Relaxed structures from a DFT study of these cases:
- an O vacancy with added H and F near the interface of amorphous HfO2 on amorphous InGa3Zn2O8
- an O vacancy near the interface of amorphous HfO2 on amorphous InGa3Zn2O8

They can include metastable forms and reference structures, such as a clean host or a free molecule. Learned potentials proposed many of the starting structures, and made any amorphous part.

A periodic cell (FGa30HHf40In10O159Zn20, charge +2), relaxed in r2SCAN:
261
Lattice="11 0 0 0 11 0 0 0 25.96" pbc="T T T"
O 6.301 8.406 0.001
Ga 0.9 4.833 0.192
O 0.665 1.322 0.37
Ga 1.826 9.362 0.553
O 4.536 5.733 0.742
O 4.296 10.984 0.659
O 10.307 5.827 0.936
O 0.511 8.092 0.861
O 3.456 8.454 0.909
Zn 4.8 1.878 0.996
In 9.773 2.439 1.093
O 7.737 9.955 1.306
Zn 7.319 0.841 1.717
O 1.851 5.509 1.68
O 7.194 5.855 1.706
Zn 7.096 7.968 1.77
In 9.82 9.794 1.819
O 1.074 10.374 1.948
Ga 1.429 1.292 2.125
O 6.244 2.619 2.145
Zn 5.72 4.57 2.071
Ga 4.512 9.769 2.092
O 3.18 2.024 2.177
Ga 0.527 6.775 2.276
O 9.031 7.764 2.343
O 0.613 3.034 2.365
O 9.36 0.854 2.462
Ga 8.905 5.621 2.532
In 3.481 6.761 2.459
O 8.931 3.73 2.555
Zn 2.648 3.834 2.705
O 5.239 8.072 2.855
O 5.79 0.049 2.969
O 1.73 7.855 3.169
O 4.251 4.897 3.389
O 3.369 10.158 3.497
Zn 7.574 2.874 3.617
O 10.598 5.803 3.56
Zn 4.075 1.006 3.697
Ga 1.524 9.666 3.733
Ga 0.155 4.065 3.862
O 10.306 9.636 3.989
O 1.17 0.762 4.064
O 8.178 6.044 4.301
In 10.075 0.789 4.491
In 9.05 7.952 4.489
Ga 6.743 10.645 4.468
O 1.887 4.256 4.569
Ga 5.441 7.882 4.707
O 7.09 8.882 4.716
O 8.008 0.974 4.93
O 3.46 6.894 4.889
O 10.231 2.961 5.012
O 6.641 3.535 5.125
O 3.68 1.998 5.237
Ga 3.45 5.046 5.158
Ga 7.196 5.195 5.546
O 1.606 9.342 5.603
O 5.863 6.428 5.717
O 5.842 0.254 5.964
In 1.889 1.303 5.981
Zn 5.064 2.904 6.129
Ga 2.74 8.039 6.105
O 4.55 8.71 6.347
O 9.707 7.912 6.467
O 10.789 0.347 6.563
Ga 7.406 1.147 6.744
Zn 10.975 9.343 6.653
Ga 10.401 3.414 6.774
O 4.045 4.507 6.85
Ga 4.707 10.41 7.102
O 1.032 2.699 7.285
O 7.867 5.22 7.296
O 10.464 5.154 7.295
O 3.007 0.08 7.386
Zn 5.627 7.262 7.397
O 9.033 2.34 7.54
O 6.238 2.327 7.592
Ga 9.049 6.642 7.618
O 2.002 7.454 7.697
O 8.245 10.785 7.776
Ga 9.861 0.656 8.177
Zn 0.888 5.934 8.168
O 7.35 7.679 8.242
O 5.702 10.431 8.645
In 7.634 3.612 8.655
Ga 4.218 4.704 8.734
O 0.333 9.808 8.668
Ga 7.375 9.457 8.846
Ga 2.128 10.368 8.841
O 4.499 6.685 8.87
Zn 1.767 2.711 8.968
Zn 5.392 1.57 9.218
O 10.127 6.904 9.218
O 3.725 2.975 9.318
Ga 2.798 7.44 9.434
O 5.969 4.645 9.611
O 2.335 5.523 9.579
O 3.372 9.218 9.575
O 1.845 0.807 9.919
O 9.853 1.047 10.01
Ga 10.636 8.664 9.992
O 7.115 2.063 10.079
O 8.864 9.355 10.125
In 6.253 6.669 10.184
O 8.813 4.154 10.421
O 6.319 8.831 10.497
O 1.262 7.814 10.622
O 1.157 3.239 10.72
Ga 9.451 5.878 10.665
Ga 4.785 9.929 10.664
O 4.724 0.752 10.816
Ga 8.251 0.948 10.993
Zn 0.408 0.322 11.059
In 3.132 1.967 11.237
O 8.063 6.867 11.208
Ga 1.688 5 11.261
Zn 7.186 3.478 11.534
O 10.846 5.296 11.702
Ga 7.859 8.837 11.67
In 10.278 3.073 11.864
O 4.977 6.648 11.875
O 10.941 9.55 11.875
O 3.286 4.01 12.122
O 7.54 10.717 12.151
O 4.376 9.419 12.386
O 8.339 2.126 12.485
Ga 1.02 8.046 12.518
O 10.878 1.215 12.674
Ga 4.757 5.08 12.665
O 1.987 6.288 12.8
H 2.719 3.868 12.929
O 2.607 1.035 12.989
O 6.127 3.948 12.995
Zn 5.575 8.127 13.149
O 0.994 3.616 13.375
O 7.48 8.284 13.365
Zn 10.176 10.491 13.401
O 10.497 7.344 13.452
Zn 3.283 10.293 13.606
F 9.391 4.332 13.674
Hf 0.221 5.468 13.89
Hf 7.172 0.822 14.022
O 1.993 8.62 14.058
Hf 1.242 1.788 14.274
O 4.311 5.219 14.485
Zn 8.851 7.497 14.464
O 8.717 10.686 14.636
Hf 3.13 6.963 14.724
O 5.396 1.876 14.795
O 4.893 7.912 14.954
Hf 5.72 3.872 15.133
O 0.37 10.947 15.106
O 6.079 10.493 15.22
O 10.521 2.377 15.302
O 1.651 5.675 15.319
O 7.992 2.114 15.381
O 3.054 10.649 15.499
O 2.457 2.573 15.633
O 7.308 4.947 15.631
O 10.117 5.684 15.63
Hf 9.131 3.896 15.899
Hf 9.616 0.809 16.08
O 8.007 7.785 16.151
Hf 1.402 9.499 16.229
Hf 4.662 0.609 16.292
Hf 6.197 8.742 16.376
O 2.629 7.709 16.576
O 10.934 7.997 16.694
O 0.11 3.938 17.146
O 5.357 3.931 17.09
Hf 0.695 6.123 17.077
Hf 1.979 3.061 17.445
O 10.195 10.323 17.434
O 5.5 7.19 17.574
O 4.821 9.778 17.565
O 6.084 1.163 17.654
O 8.503 4.245 17.741
Hf 6.869 5.593 17.788
Hf 9.139 8.441 17.779
O 3.591 1.777 17.914
O 9.474 1.799 17.872
O 7.48 9.654 17.885
O 2.148 10.008 17.94
O 2.297 4.986 18.007
Hf 3.657 8.1 18.408
O 1.064 1.602 18.527
O 8.249 6.801 18.697
Hf 5.371 2.79 18.832
Hf 10.106 3.591 18.946
O 10.779 5.728 18.906
O 1.684 7.545 19.037
Hf 10.258 0.396 19.184
Hf 6.612 0.002 19.295
Hf 2.791 0.404 19.369
O 6.166 4.726 19.429
O 10.149 8.405 19.56
O 3.874 6.471 19.681
O 7.044 2.082 19.826
O 4.763 0.916 20
Hf 1.83 5.659 19.95
O 3.474 9.433 20.039
O 8.529 10.785 20.101
O 0.898 3.814 20.185
O 0.879 10.734 20.236
O 8.941 4.485 20.314
O 9.997 2.032 20.433
O 4.253 3.422 20.426
Hf 9.483 6.467 20.472
Hf 0.939 8.739 20.58
O 6.258 9.764 20.927
O 2.461 1.563 21.096
Hf 4.78 5.324 21.176
Hf 7.637 3.279 21.334
O 0.429 6.734 21.297
O 8.11 7.676 21.336
Hf 0.661 2.254 21.522
O 2.708 5.571 21.758
Hf 8.198 9.622 21.821
Hf 4.471 9.037 21.865
Hf 4.277 2.004 22.025
O 6.668 4.914 21.997
O 5.348 7.173 22.014
O 10.349 9.415 21.969
O 2.36 8.407 22.09
O 6.277 2.136 22.517
O 9.155 5.712 22.512
O 4.304 10.953 22.522
O 8.76 2.783 22.927
O 4.29 3.965 22.903
Hf 7.27 6.69 22.978
O 0.544 3.468 23.085
Hf 1.694 6.754 23.099
O 0.5 0.924 23.208
O 7.202 8.738 23.462
O 8.748 10.747 23.492
Hf 9.728 4.337 23.846
Hf 10.748 10.144 23.778
O 3.22 1.702 24.005
O 0.428 8.2 23.997
O 4.295 8.905 24.013
Hf 7.142 2.205 24.43
O 3.143 6.342 24.417
O 0.347 5.774 24.499
O 5.826 5.961 24.478
Hf 3.97 10.844 24.558
O 6.115 0.308 24.701
Hf 1.322 2.165 24.667
Hf 4.186 4.473 24.794
O 8.471 6.691 24.767
O 1.939 10.301 24.947
O 8.076 3.96 25.019
Hf 7.545 9.949 25.14
O 5.466 2.998 25.413
Hf 10.236 7.343 25.394
Hf 4.661 7.451 25.376
O 10.718 3.477 25.509
O 2.369 3.812 25.472
O 9.658 9.42 25.502
Zn 7.262 5.498 25.808
O 8.251 1.3 25.892

A periodic cell (FGa30HHf40In10O159Zn20, charge +2), relaxed in r2SCAN:
261
Lattice="11 0 0 0 11 0 0 0 25.96" pbc="T T T"
O 6.261 8.422 0.001
Ga 0.86 4.829 0.205
O 0.633 1.331 0.394
Ga 1.796 9.37 0.565
O 4.511 5.73 0.741
O 4.275 10.993 0.659
O 10.273 5.831 0.941
O 0.456 8.12 0.867
O 3.427 8.46 0.912
Zn 4.783 1.884 1.004
In 9.746 2.449 1.101
O 7.715 9.972 1.288
Zn 7.298 0.856 1.698
O 1.825 5.53 1.672
O 7.169 5.861 1.702
Zn 7.072 7.981 1.767
In 9.799 9.805 1.813
O 1.062 10.389 1.958
Ga 1.412 1.307 2.14
O 6.233 2.629 2.14
Zn 5.706 4.577 2.092
Ga 4.491 9.78 2.094
O 3.164 2.038 2.18
Ga 0.505 6.793 2.275
O 9.002 7.783 2.333
O 0.597 3.06 2.362
O 9.338 0.863 2.458
Ga 8.881 5.635 2.532
In 3.459 6.772 2.471
O 8.911 3.744 2.56
Zn 2.629 3.848 2.708
O 5.221 8.086 2.851
O 5.771 0.065 2.955
O 1.712 7.873 3.156
O 4.228 4.911 3.386
O 3.355 10.175 3.502
Zn 7.561 2.876 3.623
O 10.578 5.826 3.56
Zn 4.063 1.021 3.706
Ga 1.512 9.677 3.739
Ga 0.137 4.089 3.862
O 10.29 9.654 3.98
O 1.159 0.786 4.066
O 8.159 6.073 4.29
In 10.066 0.806 4.489
In 9.036 7.975 4.486
Ga 6.734 10.669 4.45
O 1.869 4.272 4.57
Ga 5.424 7.909 4.708
O 7.077 8.908 4.704
O 7.997 1.006 4.91
O 3.439 6.91 4.882
O 10.223 2.983 5.016
O 6.611 3.571 5.104
O 3.669 2.035 5.23
Ga 3.431 5.065 5.163
Ga 7.18 5.222 5.535
O 1.592 9.339 5.599
O 5.854 6.457 5.713
O 5.83 0.285 5.937
In 1.877 1.353 5.981
Zn 5.045 2.944 6.139
Ga 2.723 8.038 6.119
O 4.536 8.724 6.337
O 9.693 7.95 6.463
O 10.784 0.368 6.551
Ga 7.401 1.173 6.725
Zn 10.975 9.365 6.661
Ga 10.395 3.451 6.776
O 4.037 4.549 6.85
Ga 4.691 10.432 7.067
O 1.01 2.717 7.306
O 7.876 5.249 7.272
O 10.472 5.192 7.294
O 2.994 0.102 7.359
Zn 5.616 7.268 7.403
O 9.031 2.372 7.536
O 6.253 2.361 7.567
Ga 9.065 6.663 7.611
O 1.989 7.45 7.705
O 8.251 10.82 7.757
Ga 9.866 0.698 8.163
Zn 0.897 5.901 8.234
O 7.352 7.697 8.234
In 7.63 3.656 8.637
O 5.704 10.464 8.594
O 0.352 9.852 8.668
Ga 4.189 4.712 8.76
Ga 7.376 9.484 8.803
Ga 2.148 10.402 8.837
O 4.496 6.695 8.88
Zn 1.774 2.707 8.986
Zn 5.414 1.569 9.173
O 3.741 2.935 9.201
O 10.139 6.948 9.22
Ga 2.795 7.436 9.437
O 3.382 9.226 9.535
O 5.97 4.667 9.61
O 2.317 5.519 9.608
O 1.923 0.834 9.944
O 9.884 1.087 10.001
Ga 10.661 8.703 9.984
O 7.126 2.107 10.064
O 8.882 9.41 10.101
In 6.256 6.689 10.192
O 8.818 4.23 10.385
O 6.323 8.88 10.448
O 1.28 7.836 10.629
Ga 4.772 9.946 10.629
O 1.089 3.246 10.709
Ga 9.467 5.938 10.673
O 4.796 0.761 10.8
Zn 0.451 0.403 11.044
Ga 8.278 1.019 10.977
In 3.262 2.041 11.228
O 8.076 6.936 11.216
Ga 1.778 4.9 11.374
Zn 7.185 3.526 11.51
Ga 7.838 8.902 11.602
In 10.272 3.133 11.824
O 3.404 4.046 11.825
O 10.833 5.35 11.764
O 0.022 9.597 11.849
O 4.98 6.676 11.871
O 7.597 10.797 12.161
O 4.351 9.396 12.328
O 8.417 2.218 12.442
Ga 1.081 8.076 12.511
Ga 4.69 5.052 12.56
O 10.948 1.276 12.708
O 2.715 1.005 12.95
O 1.974 6.313 12.863
O 6.212 4.13 12.975
Zn 5.523 8.101 13.138
O 7.392 8.448 13.301
O 0.995 3.716 13.371
Zn 10.371 10.52 13.397
O 10.524 7.465 13.537
Zn 3.364 10.279 13.61
F 9.496 4.269 13.901
Hf 0.185 5.554 13.903
Hf 7.294 0.709 14.066
Hf 1.39 1.923 14.119
O 2.061 8.613 14.082
O 4.303 5.234 14.434
Zn 8.906 8.16 14.357
O 5.631 1.989 14.679
Hf 3.153 6.91 14.731
O 8.896 10.528 14.653
Hf 5.793 3.991 15.047
O 4.884 7.936 14.967
O 0.558 10.903 15.061
O 8.32 1.98 15.335
O 6.108 10.569 15.265
O 1.572 5.681 15.377
O 2.826 2.362 15.533
O 3.292 10.53 15.53
O 10.98 2.341 15.587
O 7.427 4.881 15.683
O 10.019 5.784 15.792
H 9.249 6.392 15.798
Hf 9.862 0.737 16.069
Hf 4.562 0.959 16.122
Hf 9.204 3.746 16.051
O 8.078 7.837 16.07
Hf 1.551 9.458 16.166
Hf 6.183 8.78 16.419
O 2.689 7.628 16.621
O 0.005 8.04 16.701
O 5.395 3.879 17.033
Hf 1.844 2.99 17.215
O 0.043 4.081 17.173
Hf 0.802 6.217 17.215
O 5.539 7.1 17.513
O 10.19 10.32 17.468
O 5.936 1.143 17.586
O 9.518 1.833 17.803
O 8.485 4.179 17.825
Hf 6.865 5.525 17.823
Hf 9.159 8.438 17.778
O 7.525 9.648 17.839
O 3.5 1.845 17.901
O 4.973 9.618 17.89
O 2.176 10.04 17.895
O 2.28 4.81 18.044
O 1.025 1.69 18.501
Hf 3.715 8.024 18.456
O 8.27 6.779 18.649
Hf 5.283 2.776 18.82
Hf 10.136 3.621 19.016
O 10.795 5.717 18.972
O 1.683 7.444 18.985
Hf 10.134 0.407 19.2
Hf 6.452 10.903 19.204
Hf 2.713 0.438 19.333
O 6.147 4.666 19.456
O 10.171 8.374 19.547
O 3.886 6.414 19.692
O 6.947 2.025 19.774
O 4.658 0.883 19.962
Hf 1.835 5.573 19.999
O 3.287 9.378 20.081
O 8.427 10.75 20.053
O 0.794 10.746 20.173
O 0.826 3.819 20.328
O 9.925 2.03 20.438
O 8.926 4.496 20.357
O 4.206 3.412 20.452
Hf 9.487 6.484 20.505
Hf 0.984 8.739 20.548
O 6.169 9.733 20.898
O 2.394 1.546 21.114
Hf 4.772 5.294 21.236
Hf 7.571 3.242 21.274
O 0.446 6.744 21.295
O 8.06 7.672 21.305
Hf 0.593 2.196 21.567
O 2.702 5.58 21.796
Hf 8.13 9.619 21.789
Hf 4.403 9.029 21.884
O 10.312 9.415 21.931
Hf 4.218 1.995 22.037
O 6.666 4.901 22.009
O 5.305 7.166 22.021
O 2.304 8.421 22.148
O 6.232 2.126 22.49
O 9.163 5.772 22.545
O 4.264 10.948 22.523
O 8.718 2.788 22.88
O 4.269 3.957 22.927
Hf 7.242 6.697 22.987
O 0.521 3.438 23.111
Hf 1.646 6.756 23.126
O 0.452 0.905 23.239
O 7.147 8.742 23.437
O 8.697 10.739 23.457
Hf 9.702 4.318 23.82
Hf 10.686 10.12 23.753
O 3.184 1.698 24.006
O 0.371 8.191 24
O 4.262 8.904 24.017
Hf 7.107 2.213 24.409
O 3.102 6.344 24.437
O 0.304 5.769 24.511
O 5.791 5.966 24.474
Hf 3.937 10.842 24.568
O 6.086 0.316 24.689
Hf 1.292 2.156 24.692
Hf 4.152 4.477 24.822
O 8.403 6.743 24.791
O 8.04 3.979 24.976
O 1.917 10.304 24.958
Hf 7.506 9.947 25.127
O 5.44 2.999 25.411
Hf 10.185 7.341 25.405
Hf 4.628 7.452 25.385
O 10.675 3.479 25.506
O 2.334 3.804 25.488
O 9.612 9.426 25.481
Zn 7.229 5.496 25.807
O 8.224 1.327 25.871

A periodic cell (FGa30HHf40In10O159Zn20), relaxed in r2SCAN:
261
Lattice="11 0 0 0 11 0 0 0 25.96" pbc="T T T"
Ga 0.871 4.851 0.203
O 0.641 1.333 0.36
Ga 1.831 9.354 0.542
O 4.295 10.991 0.633
O 4.525 5.751 0.685
O 0.613 7.995 0.76
O 10.282 5.828 0.936
O 3.476 8.469 0.887
Zn 4.784 1.89 0.994
In 9.742 2.443 1.096
O 7.702 9.97 1.313
Zn 7.296 0.859 1.737
O 1.851 5.503 1.676
O 7.185 5.878 1.709
Zn 7.098 7.981 1.794
In 9.79 9.832 1.846
O 1.027 10.352 1.908
Ga 1.407 1.292 2.125
O 6.246 2.603 2.126
Zn 5.775 4.554 2.15
Ga 4.518 9.776 2.082
O 3.163 2.026 2.154
Ga 0.524 6.775 2.264
O 9.075 7.793 2.3
O 0.591 3.037 2.364
O 9.337 0.872 2.471
O 8.883 3.724 2.529
Ga 8.908 5.603 2.525
In 3.484 6.767 2.46
Zn 2.657 3.837 2.692
O 5.245 8.077 2.837
O 5.776 0.047 2.985
O 1.721 7.864 3.138
O 4.266 4.905 3.353
O 3.338 10.168 3.442
O 10.606 5.792 3.548
Zn 7.608 2.81 3.649
Zn 4.064 1.004 3.686
Ga 1.505 9.664 3.726
Ga 0.194 4.068 3.89
O 1.187 0.755 4.035
O 10.332 9.643 3.988
O 8.184 6.059 4.264
In 10.105 0.798 4.524
O 1.933 4.261 4.545
In 9.09 7.944 4.49
Ga 6.763 10.649 4.475
Ga 5.474 7.881 4.698
O 7.129 8.877 4.654
O 8.032 0.99 4.935
O 3.473 6.89 4.863
O 10.235 2.974 5.018
O 6.598 3.569 5.048
Ga 3.503 5.04 5.16
O 3.722 1.952 5.253
Ga 7.228 5.186 5.527
O 1.638 9.326 5.592
O 5.898 6.425 5.699
O 5.931 0.196 6.023
In 1.936 1.229 6.003
Zn 5.108 2.872 6.148
Ga 2.777 8.026 6.117
O 4.597 8.681 6.34
O 9.744 7.904 6.47
O 10.853 0.345 6.576
Zn 0.013 9.337 6.667
Ga 7.51 1.085 6.792
Ga 10.474 3.387 6.795
O 4.115 4.5 6.838
Ga 4.768 10.359 7.136
O 10.539 5.154 7.249
O 1.132 2.717 7.258
O 7.923 5.187 7.263
O 3.065 0.014 7.404
Zn 5.686 7.226 7.4
O 6.339 2.306 7.571
O 9.15 2.3 7.611
Ga 9.14 6.589 7.613
O 2.068 7.445 7.723
O 8.358 10.764 7.86
Zn 0.97 5.879 8.183
Ga 10 0.622 8.285
O 7.416 7.626 8.266
In 7.712 3.587 8.645
Ga 4.273 4.638 8.746
O 0.379 9.817 8.676
O 5.77 10.372 8.683
O 4.587 6.62 8.886
Ga 7.479 9.402 8.881
Ga 2.198 10.313 8.874
Zn 1.841 2.592 8.957
Zn 5.482 1.506 9.191
O 3.822 2.857 9.189
O 10.23 6.845 9.234
Ga 2.887 7.383 9.454
O 2.39 5.47 9.576
O 3.455 9.17 9.62
O 6.048 4.561 9.686
O 1.953 0.76 9.944
Ga 10.728 8.642 9.996
O 7.222 1.971 10.055
O 8.971 9.291 10.149
O 9.988 1.055 10.182
In 6.364 6.622 10.177
O 8.891 4.09 10.437
O 6.471 8.809 10.541
Ga 4.906 9.893 10.647
O 1.246 3.124 10.738
Ga 9.59 5.803 10.677
O 1.337 7.798 10.651
O 4.906 0.723 10.877
Ga 8.296 0.844 11.018
In 3.315 1.987 11.203
O 8.187 6.781 11.237
Zn 0.705 0.32 11.326
Ga 1.869 4.844 11.291
Zn 7.143 3.423 11.486
In 10.311 2.902 11.651
Ga 8.008 8.7 11.712
O 3.466 3.988 11.846
O 10.96 5.115 11.752
O 5.077 6.646 11.863
O 0.029 9.57 11.93
O 7.946 10.576 12.308
O 4.581 9.359 12.382
O 8.214 2.053 12.528
Ga 4.761 5.026 12.52
Ga 1.053 8.033 12.515
O 2.574 0.753 12.721
O 10.918 1.298 12.905
O 2.041 6.231 12.852
O 6.226 4.053 13.017
Zn 5.696 8.011 13.17
Zn 9.982 10.474 13.331
O 10.562 7.282 13.408
O 7.589 8.171 13.425
Zn 3.408 10.132 13.533
O 1.378 3.507 13.654
H 2.29 3.798 13.814
F 9.747 3.981 13.811
Hf 0.256 5.435 13.854
Hf 7.313 0.886 14.082
O 2.058 8.578 14.052
Hf 1.553 1.383 14.335
O 4.23 5.189 14.378
Zn 8.879 7.367 14.582
Hf 3.126 6.896 14.694
O 5.63 1.991 14.81
O 8.713 10.703 14.84
O 4.864 7.891 14.947
O 0.306 10.705 15.007
Hf 5.673 3.983 15.072
O 5.946 10.579 15.168
O 2.905 10.811 15.309
O 8.362 2.187 15.355
O 1.605 5.652 15.364
O 2.975 2.386 15.532
O 9.996 5.843 15.511
O 7.28 5.051 15.595
O 0.343 2.081 15.853
Hf 9.031 4.056 15.948
Hf 9.801 0.84 16.138
Hf 1.401 9.411 16.15
Hf 4.534 0.83 16.193
O 7.898 7.851 16.207
Hf 6.092 8.874 16.344
O 2.587 7.68 16.566
O 10.855 8.07 16.698
Hf 1.778 2.977 17.149
O 5.357 4.017 17.062
O 10.901 4.115 17.053
Hf 0.62 6.191 17.083
O 4.641 9.832 17.465
O 10.014 10.389 17.53
O 5.924 1.224 17.628
O 5.412 7.277 17.59
O 8.378 4.311 17.767
Hf 6.765 5.691 17.811
Hf 9.004 8.522 17.8
O 2.015 10.146 17.832
O 3.446 1.887 17.931
O 9.448 1.874 17.901
O 7.316 9.701 17.943
O 2.128 4.846 17.985
Hf 3.602 8.135 18.381
O 0.974 1.794 18.595
O 8.168 6.86 18.722
Hf 5.243 2.878 18.803
O 10.707 5.774 18.896
Hf 10.06 3.66 18.953
O 1.606 7.549 18.96
Hf 6.489 0.083 19.309
Hf 2.672 0.502 19.337
Hf 10.128 0.474 19.254
O 6.025 4.829 19.422
O 10.086 8.437 19.554
O 3.782 6.491 19.653
O 6.927 2.153 19.789
Hf 1.772 5.661 19.912
O 4.649 0.954 19.983
O 3.337 9.471 19.996
O 8.411 10.856 20.131
O 0.796 10.781 20.187
O 0.723 3.929 20.311
O 8.833 4.53 20.265
O 4.179 3.462 20.436
O 9.866 2.107 20.491
Hf 9.434 6.502 20.465
Hf 0.894 8.771 20.53
O 6.174 9.81 20.939
O 2.366 1.631 21.105
Hf 4.72 5.361 21.178
Hf 7.604 3.287 21.331
O 0.392 6.79 21.26
O 8.052 7.708 21.318
Hf 0.567 2.328 21.556
O 2.642 5.592 21.733
Hf 4.378 9.069 21.843
Hf 8.133 9.645 21.829
O 10.293 9.477 21.932
Hf 4.201 2.044 22.025
O 6.624 4.925 21.974
O 5.301 7.213 21.985
O 2.298 8.439 22.076
O 9.124 5.716 22.449
O 6.222 2.147 22.491
O 4.206 10.981 22.493
O 4.245 4.004 22.902
O 8.689 2.847 22.965
Hf 7.246 6.69 22.956
O 0.467 3.51 23.128
Hf 1.641 6.769 23.083
O 0.444 0.952 23.216
O 7.248 8.714 23.497
O 8.708 10.773 23.488
Hf 10.7 10.162 23.762
Hf 9.632 4.427 23.921
O 0.331 8.203 23.938
O 3.167 1.726 23.997
O 4.293 8.935 23.98
Hf 7.1 2.2 24.42
O 5.817 5.983 24.44
O 3.123 6.387 24.374
O 0.322 5.797 24.503
Hf 3.924 10.866 24.544
O 6.071 0.305 24.645
Hf 1.269 2.204 24.666
O 8.515 6.506 24.715
Hf 4.152 4.503 24.809
O 1.915 10.282 24.921
O 8.024 3.917 25.105
Hf 7.517 9.99 25.164
O 5.417 2.998 25.381
Hf 10.206 7.367 25.403
Hf 4.655 7.477 25.357
O 10.676 3.499 25.52
O 2.334 3.84 25.457
O 9.631 9.415 25.503
Zn 7.186 5.487 25.822
O 8.208 1.246 25.857
O 6.319 8.395 25.943
